Relaxed structures: P-3m1 MgI2(0001) on R-3m Sb2Te2Se(0001)

1 cell of MgI2(0001) on 1 of Sb2Te2Se(0001), with [1-210] along [1-210]; the film is strained by +1.1% and +1.1% in the plane and −0.4% along its normal. The learned potential PET-MAD placed the film on the substrate, for up to three pairs of terminations. DFT then relaxed up to 6 Å on each side of the interface, with the rest of the substrate held and the rest of the film rigid, and the same atoms of each slab alone.

The interface (6 I, 3 Mg, 6 Sb, 3 Se and 6 Te atoms), relaxed in r2SCAN+rVV10:
24
Lattice="4.1991 0 0 -2.0995 3.6365 0 0 0 61.44" pbc="T T F"
Te -2.095 3.635 6.878
Sb 2.103 1.214 8.602
Se 0.006 2.427 10.399
Sb 0 0 12.192
Te 2.099 1.212 13.927
Te 0 2.424 17.036
Sb 0 0 18.77
Se 2.099 1.212 20.551
Sb 0 2.424 22.333
Te 0 0 24.067
Te 2.099 1.212 27.176
Sb 0 2.424 28.91
Se 4.195 0.003 30.697
Sb 2.091 1.217 32.482
Te -0.006 2.429 34.207
I 0.005 0.012 37.645
Mg 0.005 2.437 39.297
I 2.105 1.225 40.951
I 0.017 2.45 44.481
Mg 2.116 1.238 46.134
I 0.016 0.026 47.786
I 0.017 2.445 51.305
Mg 2.118 1.231 52.951
I 0.018 0.022 54.59

The strained slab of P-3m1 MgI2(0001) alone (6 I and 3 Mg atoms), relaxed in r2SCAN+rVV10:
9
Lattice="4.1991 0 0 -2.0995 3.6365 0 0 0 30.24" pbc="T T F"
I 0.014 0.027 6.65
Mg 0.013 2.452 8.295
I 2.114 1.24 9.942
I 0.02 2.454 13.481
Mg 2.119 1.242 15.133
I 0.019 0.029 16.785
I 0.02 2.448 20.305
Mg 2.121 1.235 21.951
I 0.021 0.025 23.59
